Relaxed surfaces of Ti12Li8FB32 (R-3m)

Miller indices refer to the conventional cell with roughly a = 6.1 Å, c = 46.5 Å. A slab's termination, or an adsorbate's site, needn't be the most stable one. Unless it was free, the lattice is the bulk crystal's, which may come from another functional.

A (0001) slab (32 B, 1 F, 8 Li and 12 Ti atoms), relaxed in r2SCAN with the first 24 atoms held:
53
Lattice="6.0497 0 0 -3.0249 5.2392 0 0 0 28.7736" pbc="T T F"
Ti 3.025 1.746 11.867
Ti 0 1.751 11.871
Ti -1.508 4.364 11.871
Ti 1.508 4.364 11.871
B 0 0 13.481
B 3.025 0 13.479
B 1.512 0.873 13.479
B 4.538 0.873 13.479
B -1.513 2.619 13.479
B 1.513 2.619 13.479
B 0 3.493 13.48
B 3.025 3.493 13.479
Ti 0 1.746 15.089
Ti 3.025 1.746 15.089
Ti -1.512 4.366 15.089
Ti 1.512 4.366 15.089
B 0 0 16.698
B 1.513 0.873 16.7
B 4.537 0.873 16.7
B -1.512 2.62 16.7
B 1.512 2.62 16.7
B 0 3.493 16.698
B 3.025 3.492 16.7
B 0 5.239 16.7
F 0 0 7.556
Li 0 1.528 8.675
Li -1.701 4.475 8.675
Li 1.701 4.475 8.675
Li 3.025 1.746 8.883
B -1.507 2.622 10.246
B 1.507 2.622 10.246
B 0 3.493 10.221
B 0 5.233 10.246
B 1.512 0.873 10.297
B 4.537 0.873 10.297
B 3.025 3.493 10.297
B 0 0 10.371
Ti 0 1.746 18.314
Ti 3.025 1.746 18.315
Ti -1.513 4.366 18.314
Ti 1.513 4.366 18.314
B 0 0 19.897
B 3.025 0 19.897
B 1.512 0.873 19.897
B 4.537 0.873 19.897
B -1.512 2.62 19.897
B 1.512 2.62 19.897
B 0 3.493 19.896
B 3.025 3.493 19.897
Li 0 1.746 21.312
Li 3.025 1.746 21.313
Li -1.513 4.366 21.312
Li 1.513 4.366 21.312

A (10-17) slab (96 B, 3 F, 24 Li and 36 Ti atoms), relaxed in r2SCAN with the first 53 atoms held:
159
Lattice="6.0497 0 0 -3.0249 19.724 0 0 0 25.8915" pbc="T T F"
B -1.511 13.498 11.462
B 1.511 13.498 11.462
B 0 17.618 11.544
B 3.025 17.62 11.543
B 1.513 2.046 11.604
B 4.537 2.046 11.604
B 3.025 6.13 11.717
B 0 6.185 11.668
Li 3.025 11.845 11.653
Li 0 11.825 11.83
Ti 0 0.241 11.917
Ti 3.025 0.241 11.917
Ti -1.516 15.817 11.858
Ti 1.516 15.817 11.858
Ti 1.508 4.389 11.976
Ti 4.541 4.389 11.976
Li 3.025 8.38 12.003
B 0 14.076 12.117
Li 0 8.36 12.18
B 3.025 14.021 12.165
B -1.512 18.16 12.23
B 1.512 18.16 12.23
B 0 2.586 12.29
B 3.025 2.587 12.29
B 1.514 6.707 12.372
B 4.535 6.707 12.372
B 0 15.12 13.515
B 3.025 15.093 13.539
B -1.513 19.242 13.6
B 1.513 19.242 13.6
B 0 3.67 13.66
B 3.025 3.668 13.661
B 1.516 7.812 13.728
B 4.534 7.812 13.728
Li -1.403 13.331 13.737
Li 1.403 13.331 13.737
Ti 0 17.436 13.914
Ti 3.025 17.436 13.908
Ti 1.512 1.864 13.972
Ti 4.537 1.864 13.972
Ti 0 6.017 14.031
Ti 3.025 6.017 14.037
F 0 11.726 13.972
Li -1.403 10.122 14.208
Li 1.403 10.122 14.208
B -1.516 15.641 14.216
B 1.516 15.641 14.216
B 0 0.061 14.284
B 3.025 0.059 14.285
B 1.513 4.21 14.345
B 4.537 4.21 14.345
B 0 8.333 14.43
B 3.025 8.359 14.406
Li 0 8.726 7.311
B 0 14.33 7.516
B 3.025 14.339 7.52
B -1.523 10.358 7.553
B 1.523 10.358 7.553
B -1.512 18.432 7.584
B 1.512 18.432 7.584
B 0 2.763 7.696
B 3.025 2.76 7.698
B 0 10.844 7.846
B 3.025 10.9 7.837
Ti -1.519 12.681 7.761
Ti 1.519 12.681 7.761
Ti 0 16.774 7.837
Ti 3.025 16.771 7.839
Ti 1.512 1.149 7.886
Ti 4.538 1.149 7.886
Li 0 5.076 7.998
Li 3.025 5.061 7.986
Li 3.025 8.683 8.02
B -1.511 14.943 8.008
B 1.511 14.943 8.008
B 0 19.041 8.082
B 3.025 19.041 8.082
B 1.513 3.386 8.236
B 4.537 3.386 8.236
B 3.025 11.962 9.348
B 0 11.91 9.356
B 0 0.417 9.529
B 3.025 0.416 9.528
B -1.512 16.029 9.454
B 1.512 16.029 9.454
B 1.513 4.55 9.595
B 4.537 4.55 9.595
Li 1.64 10.098 9.742
Li 4.41 10.098 9.742
Ti 0 14.234 9.824
Ti 3.025 14.245 9.834
Ti -1.512 18.349 9.897
Ti 1.512 18.349 9.897
Ti 0 2.768 9.955
Ti 3.025 2.767 9.955
F 3.025 8.74 10.047
Li 1.56 6.815 10.084
Li 4.49 6.815 10.084
B -1.51 12.421 10.081
B 1.51 12.421 10.081
B 1.512 0.957 10.223
B 4.537 0.957 10.223
B 0 16.557 10.155
B 3.025 16.555 10.155
B 0 5.094 10.292
B 3.025 5.089 10.298
B -1.515 16.743 15.596
B 1.515 16.743 15.596
B 0 1.151 15.666
B 3.025 1.151 15.667
B 1.512 5.279 15.732
B 4.538 5.279 15.732
B 0 9.352 15.843
B 3.025 9.414 15.791
Li 0 15.099 15.786
Li 0 11.61 15.926
Ti -1.512 19.076 15.929
Ti 1.512 19.076 15.929
Ti 0 3.486 15.993
Ti 3.025 3.486 15.994
Li 3.025 15.061 15.986
Ti 1.517 7.593 16.058
Ti 4.533 7.593 16.058
Li 3.025 11.592 16.174
B 0 17.276 16.307
B 3.025 17.314 16.272
B 1.513 1.694 16.362
B 4.537 1.694 16.362
B 0 5.808 16.437
B 3.025 5.806 16.436
B -1.511 9.9 16.516
B 1.511 9.9 16.516
B 3.025 18.45 17.643
B 0 18.436 17.662
B 1.513 2.794 17.812
B 4.537 2.794 17.812
B 0 6.903 17.886
B 3.025 6.9 17.884
F 3.025 14.517 17.879
Li -1.56 16.741 17.88
Li 1.56 16.741 17.88
Ti 0 0.961 18.001
Ti 3.025 0.959 18.004
B -1.511 11.041 17.975
B 1.511 11.041 17.975
Ti 1.51 5.066 18.052
Ti 4.54 5.066 18.052
Ti 3.025 9.139 18.112
Ti 0 9.191 18.118
B 0 11.619 18.225
Li -1.679 13.279 18.241
Li 1.679 13.279 18.241
B -1.513 19.066 18.19
B 1.513 19.066 18.19
B 0 3.404 18.309
B 3.025 3.403 18.31
B 3.025 11.406 18.302
B 1.509 7.51 18.372
B 4.541 7.51 18.372

A (01-18) slab (96 B, 3 F, 24 Li and 36 Ti atoms), relaxed in r2SCAN with the first 53 atoms held:
159
Lattice="6.0497 0 0 0 20.8515 0 0 0 25.6829" pbc="T T F"
B 3.025 4.396 11.239
B 0 4.424 11.262
B 1.512 8.54 11.451
B 4.538 8.54 11.451
Li 3.025 2.023 11.621
Li 0 2.201 11.611
Ti 1.516 6.174 11.671
Ti 4.533 6.174 11.671
B 0 12.685 11.663
B 3.025 12.686 11.665
B 1.516 3.819 11.892
B 4.534 3.819 11.892
Ti 0 10.32 11.882
Ti 3.025 10.32 11.882
B 1.516 16.821 11.871
B 4.534 16.821 11.871
F 3.025 20.746 11.882
B 0 7.956 12.1
B 3.025 7.955 12.099
Ti 1.516 14.466 12.092
Ti 4.533 14.466 12.092
Li 3.025 18.617 12.143
Li 0 18.44 12.153
B 1.512 12.101 12.312
B 4.538 12.101 12.312
B 0 16.217 12.501
B 3.025 16.245 12.524
B 1.514 2.666 13.209
B 4.535 2.666 13.209
Li 1.622 0.395 13.424
Li 4.428 0.395 13.424
B 0 6.785 13.395
B 3.025 6.785 13.396
Ti 0 4.417 13.611
Ti 3.025 4.424 13.611
B 1.513 10.931 13.609
B 4.537 10.931 13.609
B 0 2.06 13.841
Ti 1.512 8.565 13.826
Ti 4.537 8.565 13.826
B 0 15.013 13.765
B 3.025 15.07 13.811
B 3.025 2.117 13.888
B 1.512 6.199 14.044
B 4.538 6.199 14.044
Ti 0 12.706 14.042
Ti 3.025 12.713 14.041
Li 1.403 16.735 14.228
Li 4.647 16.735 14.228
B 0 10.345 14.256
B 3.025 10.345 14.257
B 1.511 14.464 14.444
B 4.539 14.464 14.444
B 0 8.089 7.508
B 3.025 8.091 7.509
Li 3.025 0.85 7.676
Li 0 5.779 7.683
Li 3.025 5.825 7.67
B 1.512 12.147 7.657
B 4.537 12.147 7.657
Ti 1.512 9.69 7.803
Ti 4.538 9.69 7.803
B 0 16.252 7.876
B 3.025 16.25 7.871
B 1.51 7.43 8.002
B 4.539 7.43 8.002
Ti 0 13.788 8.02
Ti 3.025 13.787 8.02
Li 0 1.13 8.129
B 0 11.507 8.115
B 3.025 11.506 8.115
Ti 1.501 17.898 8.234
Ti 4.548 17.898 8.234
B 1.507 20.246 8.187
B 4.542 20.246 8.187
B 1.514 15.614 8.316
B 4.535 15.614 8.316
F 0 2.876 8.521
B 0 19.738 8.512
B 3.025 19.696 8.454
B 1.511 6.17 9.278
B 4.539 6.17 9.278
Li 1.335 3.833 9.514
Li 4.715 3.833 9.514
B 0 10.311 9.488
B 3.025 10.31 9.488
B 1.512 14.417 9.682
B 4.538 14.417 9.682
Ti 0 7.945 9.766
Ti 3.025 7.937 9.762
B 3.025 18.46 9.828
B 3.025 5.553 9.915
B 0 18.516 9.886
B 0 5.617 9.964
Ti 1.512 12.071 9.972
Ti 4.538 12.071 9.972
B 1.513 9.722 10.145
B 4.537 9.722 10.145
Ti 0 16.181 10.187
Ti 3.025 16.166 10.186
B 0 13.845 10.349
B 3.025 13.843 10.349
Li 1.658 20.224 10.44
Li 4.392 20.224 10.44
B 1.515 17.95 10.54
B 4.534 17.95 10.54
B 0 0.936 15.165
B 3.025 0.927 15.166
Li 0 19.556 15.285
B 1.513 5.043 15.359
B 4.537 5.043 15.359
Li 3.025 19.508 15.403
Ti 1.508 2.712 15.541
Ti 4.542 2.712 15.541
B 0 9.165 15.563
B 3.025 9.165 15.563
Ti 0 6.812 15.733
Ti 3.025 6.813 15.735
B 1.509 0.375 15.829
B 4.541 0.375 15.829
B 1.508 13.304 15.774
B 4.541 13.304 15.774
Ti 1.512 10.944 15.947
Ti 4.537 10.944 15.947
B 0 4.471 16.026
B 3.025 4.47 16.027
Li 3.025 14.937 16.047
B 1.513 8.576 16.219
B 4.537 8.576 16.219
Li 0 15.045 16.179
B 0 12.711 16.433
B 3.025 12.715 16.436
F 0 16.5 17.324
B 1.522 20.005 17.251
B 4.528 20.005 17.251
B 0 3.289 17.407
B 3.025 3.28 17.392
Ti 0 1.045 17.485
Ti 3.025 0.977 17.47
Li 1.352 17.743 17.5
Li 4.698 17.743 17.5
B 0 19.62 17.485
B 1.512 7.384 17.596
B 4.538 7.384 17.596
B 3.025 19.434 17.577
Ti 1.515 5.104 17.688
Ti 4.535 5.104 17.688
B 0 11.453 17.705
B 3.025 11.452 17.707
B 1.517 2.646 17.849
B 4.532 2.646 17.849
Ti 0 9.195 17.906
Ti 3.025 9.193 17.905
Li 1.509 13.072 18.043
Li 4.54 13.072 18.043
B 0 6.742 18.051
B 3.025 6.747 18.053
B 1.513 10.792 18.199
B 4.537 10.792 18.199

A (0001) slab (64 B, 2 F, 16 Li and 24 Ti atoms), relaxed in r2SCAN:
106
Lattice="6.0497 0 0 0 10.4784 0 0 0 30.1787" pbc="T T F"
F 0 0.004 7.553
Li 0 1.52 8.689
Li 1.32 9.719 8.685
Li 4.729 9.719 8.685
Li 3.025 1.734 8.896
Li 1.51 4.36 8.882
Li 4.54 4.36 8.882
Li 0 6.995 8.886
Li 3.025 6.995 8.876
B 3.025 8.745 10.248
B 1.511 0.867 10.311
B 4.539 0.867 10.311
B 1.506 2.606 10.27
B 4.544 2.606 10.27
B 0 3.48 10.265
B 3.025 3.483 10.273
B 0 5.236 10.276
B 3.025 5.239 10.274
B 1.511 6.118 10.273
B 4.538 6.118 10.273
B 1.511 7.876 10.263
B 4.539 7.876 10.263
B 0 8.741 10.309
B 3.025 10.476 10.261
B 0 0.001 10.382
Ti 3.025 1.747 11.878
Ti 0 1.751 11.883
Ti 1.512 4.367 11.859
Ti 4.538 4.367 11.859
Ti 0 6.984 11.864
Ti 3.025 6.986 11.858
Ti 1.517 9.602 11.881
Ti 4.533 9.602 11.881
B 3.025 -0.001 13.481
B 1.512 0.873 13.483
B 4.538 0.873 13.483
B 1.513 2.621 13.479
B 4.537 2.621 13.479
B 0 3.494 13.478
B 3.025 3.495 13.478
B 0 5.241 13.476
B 3.025 5.241 13.475
B 1.513 6.112 13.476
B 4.537 6.112 13.476
B 1.512 7.857 13.479
B 4.537 7.857 13.479
B 0 8.731 13.481
B 3.025 8.73 13.481
B 0 10.476 13.487
Ti 0 1.746 15.089
Ti 3.025 1.746 15.089
Ti 1.513 4.369 15.086
Ti 4.537 4.369 15.086
Ti 0 6.986 15.089
Ti 3.025 6.986 15.089
Ti 1.513 9.602 15.093
Ti 4.537 9.602 15.093
B 1.513 0.872 16.7
B 4.537 0.872 16.7
B 1.512 2.62 16.696
B 4.538 2.62 16.696
B 0 3.495 16.692
B 3.025 3.494 16.697
B 0 5.24 16.697
B 3.025 5.241 16.698
B 1.512 6.114 16.7
B 4.537 6.114 16.7
B 1.513 7.859 16.702
B 4.537 7.859 16.702
B 0 8.73 16.702
B 3.025 8.73 16.704
B 0 10.477 16.701
B 3.025 10.476 16.701
Ti 0 1.742 18.296
Ti 3.025 1.746 18.301
Ti 1.517 4.37 18.297
Ti 4.533 4.37 18.297
Ti 0 6.987 18.315
Ti 3.025 6.985 18.321
Ti 1.512 9.604 18.319
Ti 4.538 9.604 18.319
B 0 3.492 19.797
B 0 0.013 19.914
B 3.025 0.009 19.905
B 1.506 0.887 19.909
B 4.544 0.887 19.909
B 1.511 2.626 19.868
B 4.539 2.626 19.868
B 3.025 3.495 19.918
B 0 5.23 19.87
B 3.025 5.226 19.931
B 1.511 6.096 19.916
B 4.539 6.096 19.916
B 1.511 7.853 19.905
B 4.538 7.853 19.905
B 0 8.735 19.903
B 3.025 8.732 19.905
Li 3.025 1.759 21.283
Li 0 6.977 21.293
Li 3.025 6.976 21.303
Li 1.51 9.611 21.297
Li 4.54 9.611 21.297
Li 0 1.973 21.49
Li 1.32 4.252 21.494
Li 4.729 4.252 21.494
F 0 3.489 22.626

A (1 0 -1 10) slab (96 B, 3 F, 24 Li and 36 Ti atoms), relaxed in r2SCAN with the first 69 atoms held:
159
Lattice="6.0497 0 0 0 23.3363 0 0 0 26.4744" pbc="T T F"
B 3.025 14.928 11.126
Ti 0 17.277 11.105
Ti 3.025 17.278 11.111
B 0 19.655 11.061
B 3.025 19.654 11.062
B 0 14.906 11.154
B 1.512 1.722 11.548
B 4.538 1.722 11.548
Ti 1.516 4.093 11.502
Ti 4.533 4.093 11.502
B 1.511 6.445 11.483
B 4.539 6.445 11.483
Li 1.622 13.206 11.66
Li 4.428 13.206 11.66
B 1.509 15.564 11.725
B 4.541 15.564 11.725
B 0 2.376 12.128
B 3.025 2.374 12.128
Ti 0 0 12.174
Ti 3.025 0 12.174
F 3.025 11.668 12.174
B 0 20.961 12.22
B 3.025 20.962 12.22
B 1.509 7.772 12.624
B 4.541 7.772 12.624
Li 1.622 10.13 12.688
Li 4.428 10.13 12.688
Ti 1.516 19.243 12.847
Ti 4.533 19.243 12.847
B 1.512 21.615 12.8
B 4.538 21.615 12.8
B 1.511 16.891 12.865
B 4.539 16.891 12.865
Ti 0 6.059 13.244
Ti 3.025 6.058 13.238
B 0 8.43 13.194
B 3.025 8.408 13.222
B 0 3.681 13.287
B 3.025 3.682 13.286
Li 3.025 15.297 13.346
B 0 17.575 13.409
Li 0 15.309 13.523
B 3.025 17.529 13.466
Ti 1.512 1.96 13.912
Ti 4.537 1.96 13.912
B 1.512 4.335 13.865
B 4.538 4.335 13.865
B 1.513 22.922 13.959
B 4.537 22.922 13.959
Li 3.025 11.948 14.3
B 0 9.728 14.357
B 3.025 9.682 14.415
B 0 0.238 14.538
B 3.025 0.24 14.537
Li 0 11.96 14.478
B 0 18.849 14.601
B 3.025 18.827 14.629
Ti 0 21.199 14.586
Ti 3.025 21.198 14.58
B 1.513 5.642 15.023
B 4.537 5.642 15.023
Ti 1.508 8.014 14.977
Ti 4.541 8.014 14.977
B 1.514 10.366 14.958
B 4.535 10.366 14.958
Li 1.403 17.127 15.135
Li 4.647 17.127 15.135
B 1.516 19.485 15.2
B 4.534 19.485 15.2
Li 0 3.984 7.48
Li 3.025 3.983 7.479
B 0 1.709 7.581
B 3.025 1.709 7.581
B 1.512 2.422 7.996
B 4.537 2.422 7.996
Ti 1.513 0.157 8.053
Ti 4.537 0.157 8.053
B 1.512 21.041 8.185
B 4.537 21.041 8.185
B 0 21.729 8.567
B 3.025 21.729 8.564
Ti 3.025 19.448 8.736
Ti 0 19.451 8.734
B 0 16.979 8.832
B 3.025 16.988 8.832
B 1.512 3.818 9.116
B 4.537 3.818 9.116
B 1.512 17.674 9.211
B 4.538 17.674 9.211
Li 1.512 6.075 9.257
Li 4.538 6.075 9.257
Ti 1.518 15.4 9.397
Ti 4.532 15.4 9.397
Li 0 11.428 9.471
B 1.522 13.081 9.523
B 4.528 13.081 9.523
B 0 4.482 9.706
B 3.025 4.483 9.705
Ti 0 2.121 9.802
Ti 3.025 2.121 9.801
B 0 13.604 9.781
B 3.025 13.656 9.764
B 0 23.073 9.797
B 3.025 23.073 9.797
Li 3.025 11.465 10.203
B 1.513 0.397 10.383
B 4.537 0.397 10.383
B 1.512 19.005 10.453
B 4.537 19.005 10.453
Ti 1.512 21.372 10.477
Ti 4.537 21.372 10.477
B 0 5.791 10.89
B 3.025 5.79 10.891
Li 0 8.085 10.959
Li 3.025 8.058 10.964
Ti 0 3.92 15.613
Ti 3.025 3.92 15.613
B 0 6.289 15.635
B 3.025 6.292 15.634
F 0 15.256 15.609
B 0 1.561 15.705
B 3.025 1.562 15.702
Li 1.344 13.993 16.155
Li 4.705 13.993 16.155
B 1.512 2.219 16.293
B 4.538 2.219 16.293
B 1.515 11.717 16.269
B 4.535 11.717 16.269
Ti 1.509 23.171 16.28
Ti 4.54 23.171 16.28
B 1.513 20.824 16.352
B 4.537 20.824 16.352
B 3.025 12.321 16.468
B 0 12.148 16.553
Ti 0 9.876 16.697
Ti 3.025 9.915 16.698
Li 0 19.252 16.828
B 0 7.624 16.872
B 3.025 7.625 16.871
B 3.025 21.534 16.872
B 0 21.456 16.988
Li 3.025 19.29 17.173
B 1.516 8.311 17.252
B 4.534 8.311 17.252
Ti 1.514 5.842 17.357
Ti 4.536 5.842 17.357
B 1.511 3.561 17.519
B 4.538 3.561 17.519
B 0 4.251 17.902
B 3.025 4.251 17.9
Ti 0 1.774 18.047
Ti 3.025 1.781 18.038
B 3.025 22.873 18.04
B 0 22.832 18.104
B 1.515 0.215 18.501
B 4.535 0.215 18.501
Li 1.707 21.055 18.702
Li 4.343 21.055 18.702
F 3.025 19.727 18.998

A (10-17) slab (96 B, 3 F, 24 Li and 36 Ti atoms), relaxed in r2SCAN with the first 62 atoms held:
159
Lattice="6.0497 0 0 -3.0249 19.724 0 0 0 27.2264" pbc="T T F"
B -1.511 13.498 11.462
B 1.511 13.498 11.462
B 0 17.618 11.544
B 3.025 17.62 11.543
B 1.513 2.046 11.604
B 4.537 2.046 11.604
B 3.025 6.13 11.717
B 0 6.185 11.668
Li 3.025 11.845 11.653
Li 0 11.825 11.83
Ti 0 0.241 11.917
Ti 3.025 0.241 11.917
Ti -1.516 15.817 11.858
Ti 1.516 15.817 11.858
Ti 1.508 4.389 11.976
Ti 4.541 4.389 11.976
Li 3.025 8.38 12.003
B 0 14.076 12.117
Li 0 8.36 12.18
B 3.025 14.021 12.165
B -1.512 18.16 12.23
B 1.512 18.16 12.23
B 0 2.586 12.29
B 3.025 2.587 12.29
B 1.514 6.707 12.372
B 4.535 6.707 12.372
B 0 15.12 13.515
B 3.025 15.093 13.539
B -1.513 19.242 13.6
B 1.513 19.242 13.6
B 0 3.67 13.66
B 3.025 3.668 13.661
B 1.516 7.812 13.728
B 4.534 7.812 13.728
Li -1.403 13.331 13.737
Li 1.403 13.331 13.737
Ti 0 17.436 13.914
Ti 3.025 17.436 13.908
Ti 1.512 1.864 13.972
Ti 4.537 1.864 13.972
Ti 0 6.017 14.031
Ti 3.025 6.017 14.037
F 0 11.726 13.972
Li -1.403 10.122 14.208
Li 1.403 10.122 14.208
B -1.516 15.641 14.216
B 1.516 15.641 14.216
B 0 0.061 14.284
B 3.025 0.059 14.285
B 1.513 4.21 14.345
B 4.537 4.21 14.345
B 0 8.333 14.43
B 3.025 8.359 14.406
B -1.514 16.746 15.573
B 1.514 16.746 15.573
B 0 1.141 15.655
B 3.025 1.143 15.655
B 1.512 5.293 15.715
B 4.538 5.293 15.715
B 0 9.377 15.828
B 3.025 9.432 15.78
Li 0 15.092 15.765
B -1.511 10.453 7.549
B 1.511 10.453 7.549
B 0 14.376 7.502
B 3.025 14.371 7.504
B -1.512 18.44 7.582
B 1.512 18.44 7.582
B 0 2.758 7.7
B 3.025 2.755 7.701
B 3.025 10.885 7.774
Ti -1.504 12.733 7.751
Ti 1.504 12.733 7.751
Ti 0 16.784 7.841
Ti 3.025 16.783 7.843
Ti 1.512 1.146 7.888
Ti 4.537 1.146 7.888
B 0 10.777 7.918
Li 0 5.028 8
Li 3.025 4.994 8.008
Li 3.025 8.724 8.037
B -1.514 14.964 8.002
B 1.514 14.964 8.002
B 0 19.049 8.078
B 3.025 19.05 8.076
B 1.512 3.384 8.234
B 4.537 3.384 8.235
B 3.025 11.938 9.339
B 0 11.9 9.367
B 0 0.418 9.529
B 3.025 0.417 9.529
B -1.512 16.032 9.457
B 1.512 16.032 9.457
B 1.512 4.562 9.585
B 4.538 4.562 9.585
Li 1.601 10.106 9.741
Li 4.449 10.106 9.74
Ti 0 14.229 9.82
Ti 3.025 14.237 9.829
F 3.026 8.578 9.88
Ti -1.512 18.349 9.897
Ti 1.512 18.349 9.897
Ti 0 2.765 9.957
Ti 3.025 2.763 9.958
Li 1.583 6.818 10.122
Li 4.467 6.818 10.122
B -1.513 12.423 10.073
B 1.513 12.423 10.073
B 1.512 0.959 10.224
B 4.538 0.959 10.224
B 0 16.558 10.157
B 3.025 16.557 10.158
B 0 5.111 10.28
B 3.025 5.093 10.294
Li 0 11.625 15.923
Ti -1.511 19.074 15.945
Ti 1.511 19.074 15.945
Ti 0 3.484 15.989
Ti 3.025 3.484 15.989
Li 3.025 15.057 15.966
Ti 1.516 7.601 16.055
Ti 4.534 7.601 16.055
Li 3.025 11.604 16.167
B 1.517 1.698 16.348
B 4.533 1.698 16.348
B 0 17.28 16.296
B 3.025 17.311 16.251
B 0 5.813 16.429
B 3.025 5.812 16.428
B -1.511 9.912 16.507
B 1.511 9.912 16.507
B 0 18.407 17.676
B 3.025 18.396 17.663
B 1.513 2.795 17.796
B 4.537 2.795 17.796
Li -1.559 16.697 17.841
Li 1.559 16.697 17.841
Ti 0 0.982 17.942
B 0 6.908 17.878
B 3.025 6.906 17.877
F 3.025 14.542 17.872
Ti 3.025 0.958 17.996
Ti 1.51 5.067 18.041
Ti 4.539 5.067 18.041
B -1.511 11.051 17.97
B 1.511 11.051 17.97
Ti 3.025 9.15 18.103
Ti 0 9.197 18.109
B 0 11.627 18.223
Li -1.676 13.294 18.22
Li 1.676 13.294 18.221
B -1.515 19.024 18.234
B 1.516 19.024 18.234
B 0 3.399 18.304
B 3.025 3.396 18.307
B 3.025 11.42 18.296
B 1.508 7.516 18.367
B 4.541 7.516 18.367
Li 3.025 18.75 19.905
